Relaxed structures: P63/mmc Er(0001) on I-42d ZnSnSb2(101)

8 cells of Er(0001) on 2 of ZnSnSb2(101), with [1-100] along [010]; the film is strained by +1.7% and −1.2% in the plane and −0.2% along its normal. The learned potential PET-MAD placed the film on the substrate, for up to three pairs of terminations. DFT then relaxed up to 6 Å on each side of the interface, with the rest of the substrate held and the rest of the film rigid, and the same atoms of each slab alone.

The interface (Er40Sb32Sn16Zn16), relaxed in r2SCAN+rVV10:
104
Lattice="6.2872 0 0 0 14.0958 0 0 0 48" pbc="T T F"
Sb 1.28 12.25 6.562
Zn 3.085 10.64 7.261
Sb 1.394 2.266 7.933
Zn 2.605 14.025 7.96
Sb 4.846 8.985 8.056
Sn 6.275 11.303 8.891
Sb 1.31 6.49 9.34
Sn 2.802 4.18 9.395
Sb 4.528 13.423 9.635
Sn 6.279 1.442 10.259
Sn 3.132 8.46 10.269
Sb 4.813 3.67 11.222
Sb 1.58 10.671 11.156
Zn 0.104 5.778 11.609
Zn 3.117 12.711 11.718
Sb 1.74 0.748 12.392
Sb 4.884 7.795 12.392
Zn 3.144 2.86 13.095
Zn 0 9.908 13.095
Sb 1.572 4.897 13.648
Sb 4.715 11.945 13.648
Sn 0 0.037 14.502
Sn 3.144 7.085 14.502
Sb 4.547 2.15 15.205
Sb 1.404 9.197 15.205
Sn 0 4.262 15.909
Sn 3.144 11.31 15.909
Sb 4.715 6.45 16.763
Sb 1.572 13.498 16.763
Zn 3.144 1.439 17.316
Zn 0 8.487 17.316
Sb 1.74 3.552 18.019
Sb 4.884 10.6 18.019
Zn 3.144 5.664 18.722
Zn 0 12.712 18.722
Sb 4.715 0.654 19.275
Sb 1.572 7.702 19.275
Sn 0 2.841 20.129
Sn 3.144 9.889 20.129
Sb 4.547 4.954 20.833
Sb 1.404 12.002 20.833
Sn 3.144 0.019 21.536
Sn 0 7.067 21.536
Sb 1.572 2.206 22.39
Sb 4.715 9.254 22.39
Zn 3.144 4.244 22.943
Zn 0 11.291 22.943
Sb 4.979 13.463 23.612
Sb 1.692 6.396 23.732
Zn 6.234 1.569 24.344
Zn 3.256 8.452 24.45
Sb 4.657 3.561 24.937
Sb 1.529 10.398 24.868
Sn 2.974 12.733 25.449
Sn 6.064 5.896 25.832
Sb 1.832 1.149 26.21
Sb 4.505 8.279 27
Sb 2.196 5.834 27.501
Sn 1.034 9.437 27.498
Sn 3.791 3.273 27.63
Sb 5.652 0.616 27.687
Zn 0.596 3.469 27.97
Sb 3.688 12.03 28.069
Zn 0.338 12.081 28.123
Er 5.557 5.996 29.183
Er 2.1 0.68 29.333
Er 5.227 9.75 29.696
Er 2.425 7.804 29.785
Er 5.383 2.558 30.166
Er 2.275 4.277 30.173
Er 1.977 11.225 30.292
Er 5.291 13.21 30.362
Er 0.2 7.812 32.43
Er 3.283 2.434 32.742
Er 3.396 6.061 32.687
Er 0.262 0.839 32.783
Er 0.13 4.391 32.751
Er 3.321 9.553 32.753
Er 3.174 13.157 32.806
Er 0.038 11.284 32.873
Er 2.192 0.775 35.465
Er 5.336 2.537 35.465
Er 2.192 4.299 35.465
Er 5.336 6.061 35.465
Er 2.192 7.823 35.465
Er 5.336 9.585 35.465
Er 2.192 11.347 35.465
Er 5.336 13.109 35.465
Er 0.123 0.767 38.351
Er 3.267 2.529 38.351
Er 0.123 4.291 38.351
Er 3.267 6.053 38.351
Er 0.123 7.815 38.351
Er 3.267 9.577 38.351
Er 0.123 11.339 38.351
Er 3.267 13.101 38.351
Er 2.188 0.762 41.117
Er 5.331 2.524 41.117
Er 2.188 4.286 41.117
Er 5.331 6.048 41.117
Er 2.188 7.81 41.117
Er 5.331 9.572 41.117
Er 2.188 11.334 41.117
Er 5.331 13.096 41.117

The strained slab of P63/mmc Er(0001) alone (Er40), relaxed in r2SCAN+rVV10:
40
Lattice="6.2872 0 0 0 14.0958 0 0 0 25.6" pbc="T T F"
Er 2.17 0.845 7.346
Er 5.314 2.607 7.343
Er 2.169 4.369 7.347
Er 5.313 6.131 7.348
Er 2.17 7.892 7.342
Er 5.314 9.655 7.346
Er 2.169 11.417 7.345
Er 5.313 13.179 7.345
Er 0.13 0.845 10.045
Er 3.273 2.607 10.045
Er 0.13 4.369 10.046
Er 3.273 6.131 10.046
Er 0.13 7.893 10.045
Er 3.274 9.655 10.044
Er 0.13 11.417 10.046
Er 3.273 13.179 10.046
Er 2.191 0.848 12.81
Er 5.335 2.61 12.81
Er 2.191 4.372 12.81
Er 5.335 6.133 12.81
Er 2.191 7.896 12.81
Er 5.335 9.657 12.81
Er 2.191 11.419 12.81
Er 5.335 13.181 12.81
Er 0.122 0.84 15.696
Er 3.266 2.602 15.696
Er 0.122 4.364 15.696
Er 3.266 6.126 15.696
Er 0.122 7.888 15.696
Er 3.266 9.65 15.696
Er 0.122 11.412 15.696
Er 3.266 13.174 15.696
Er 2.187 0.835 18.462
Er 5.33 2.597 18.462
Er 2.187 4.359 18.462
Er 5.33 6.121 18.462
Er 2.187 7.883 18.462
Er 5.33 9.645 18.462
Er 2.187 11.407 18.462
Er 5.33 13.169 18.462

The interface (Er40Sb32Sn16Zn16), relaxed in r2SCAN+rVV10:
104
Lattice="6.2872 0 0 0 14.0958 0 0 0 48" pbc="T T F"
Sb 2.223 11.425 6.568
Sb 1.615 2.175 7.447
Sb 4.32 9.411 7.58
Zn 2.807 13.868 7.574
Zn 5.15 6.593 7.861
Sn 3.348 4.479 8.313
Sn 0.136 11.216 8.5
Sb 1.272 6.342 9.163
Sb 4.813 13.465 9.2
Sn 0.147 1.604 9.812
Sn 3.009 8.496 9.943
Sb 4.675 3.656 10.719
Sb 1.589 10.729 10.854
Zn 3.227 12.785 11.241
Zn 6.246 5.642 11.326
Sb 1.74 0.748 11.997
Sb 4.884 7.795 11.997
Zn 3.144 2.86 12.7
Zn 0 9.908 12.7
Sb 1.572 4.897 13.253
Sb 4.715 11.945 13.253
Sn 0 0.037 14.107
Sn 3.144 7.085 14.107
Sb 4.547 2.15 14.81
Sb 1.404 9.197 14.81
Sn 0 4.262 15.514
Sn 3.144 11.31 15.514
Sb 4.715 6.45 16.368
Sb 1.572 13.498 16.368
Zn 3.144 1.439 16.921
Zn 0 8.487 16.921
Sb 1.74 3.552 17.624
Sb 4.884 10.6 17.624
Zn 3.144 5.664 18.327
Zn 0 12.712 18.327
Sb 4.715 0.654 18.88
Sb 1.572 7.702 18.88
Sn 0 2.841 19.734
Sn 3.144 9.889 19.734
Sb 4.547 4.954 20.438
Sb 1.404 12.002 20.438
Sn 3.144 0.019 21.141
Sn 0 7.067 21.141
Sb 1.572 2.206 21.995
Sb 4.715 9.254 21.995
Zn 3.144 4.244 22.548
Zn 0 11.291 22.548
Sb 4.977 13.444 23.164
Sb 1.744 6.347 23.302
Zn 0.03 1.427 23.979
Zn 3.134 8.493 24.036
Sb 4.718 3.437 24.509
Sb 1.4 10.415 24.598
Sn 3.192 12.507 25.083
Sn 6.097 5.789 25.334
Sb 1.524 0.512 25.985
Sb 4.818 8.191 26.069
Sn 2.696 3.103 26.506
Sn 1.109 10.644 27.431
Sb 4.369 11.421 27.511
Zn 2.762 8.097 27.812
Sb 1.062 5.821 27.92
Zn 6.179 13.798 27.93
Sb 4.738 2.155 28.31
Er 2.797 13.752 28.876
Er 5.669 8.391 29.111
Er 2.345 3.412 29.681
Er 2.692 10.184 29.906
Er 5.969 11.895 30.038
Er 5.54 4.635 30.058
Er 2.601 6.712 30.313
Er 0.063 1.112 30.483
Er 3.514 1.255 32.374
Er 0.475 9.933 32.576
Er 3.647 11.969 32.598
Er 0.34 6.585 32.715
Er 0.516 3.135 32.818
Er 3.558 4.746 32.769
Er 3.67 8.429 32.782
Er 0.554 13.443 32.941
Er 5.646 1.267 35.454
Er 2.503 3.029 35.454
Er 5.646 4.791 35.454
Er 2.503 6.553 35.454
Er 5.646 8.315 35.454
Er 2.503 10.077 35.454
Er 5.646 11.839 35.454
Er 2.503 13.601 35.454
Er 3.578 1.259 38.34
Er 0.434 3.021 38.34
Er 3.578 4.783 38.34
Er 0.434 6.545 38.34
Er 3.578 8.307 38.34
Er 0.434 10.069 38.34
Er 3.578 11.831 38.34
Er 0.434 13.593 38.34
Er 5.642 1.254 41.105
Er 2.498 3.016 41.105
Er 5.642 4.778 41.105
Er 2.498 6.54 41.105
Er 5.642 8.302 41.105
Er 2.498 10.064 41.105
Er 5.642 11.826 41.105
Er 2.498 13.588 41.105
